Relaxed crystal structures

SbSeBr (Pnma), relaxed in r2SCAN+rVV10:
{"group": "Pnma", "cell": {"a": 8.437, "b": 4.013, "c": 10.244}, "sites": [["Sb", "4c", 0.1168, 0.25, 0.136], ["Se", "4c", 0.8254, 0.25, 0.0456], ["Br", "4c", 0.5207, 0.25, 0.8164]]}

BiSeBr (Pnma), relaxed in r2SCAN+rVV10:
{"group": "Pnma", "cell": {"a": 8.296, "b": 4.114, "c": 10.473}, "sites": [["Bi", "4c", 0.1305, 0.25, 0.1337], ["Se", "4c", 0.819, 0.25, 0.0487], ["Br", "4c", 0.5204, 0.25, 0.8138]]}

SnIBr (Pnma), relaxed in r2SCAN+rVV10:
{"group": "Pnma", "cell": {"a": 8.857, "b": 4.367, "c": 10.602}, "sites": [["Sn", "4c", 0.1291, 0.25, 0.1589], ["Br", "4c", 0.844, 0.25, 0.0522], ["I", "4c", 0.5052, 0.25, 0.8291]]}

GeIBr (Pnma), relaxed in r2SCAN+rVV10:
{"group": "Pnma", "cell": {"a": 8.956, "b": 4.109, "c": 10.573}, "sites": [["Ge", "4c", 0.0866, 0.25, 0.1598], ["Br", "4c", 0.8404, 0.25, 0.0486], ["I", "4c", 0.5159, 0.25, 0.8265]]}

BiSBr (Pmmn), no spin, relaxed in r2SCAN+rVV10:
{"group": "Pmmn", "origin": 2, "cell": {"a": 4.127, "b": 5.558, "c": 7.928}, "sites": [["Bi", "2a", 0.25, 0.25, 0.1462], ["S", "2b", 0.25, 0.75, 0.0931], ["Br", "2b", 0.25, 0.75, 0.5973]]}

SbSeBr (C2/m), no spin, relaxed in r2SCAN+rVV10:
{"group": "C2/m", "cell": {"a": 12.615, "b": 4.004, "c": 8.715, "beta": 127.83}, "sites": [["Sb", "4i", 0.1357, 0, 0.7578], ["Se", "4i", 0.1716, 0, 0.0876], ["Br", "4i", 0.424, 0, 0.642]]}

BiSBr (C2/m), relaxed in r2SCAN+rVV10:
{"group": "C2/m", "cell": {"a": 12.079, "b": 3.998, "c": 8.482, "beta": 124.82}, "sites": [["Bi", "4i", 0.1528, 0, 0.7594], ["S", "4i", 0.1647, 0, 0.0765], ["Br", "4i", 0.4208, 0, 0.633]]}

PbIBr (Pnma), relaxed in r2SCAN+rVV10:
{"group": "Pnma", "cell": {"a": 8.664, "b": 4.443, "c": 10.485}, "sites": [["Pb", "4c", 0.1639, 0.25, 0.1546], ["Br", "4c", 0.8428, 0.25, 0.0535], ["I", "4c", 0.5005, 0.25, 0.8292]]}

BiOBr (P4/nmm), relaxed in r2SCAN:
{"group": "P4/nmm", "origin": 2, "cell": {"a": 3.925, "c": 8.541}, "sites": [["Bi", "2c", 0.25, 0.25, 0.146], ["O", "2a", 0.75, 0.25, 0], ["Br", "2c", 0.25, 0.25, 0.6687]]}
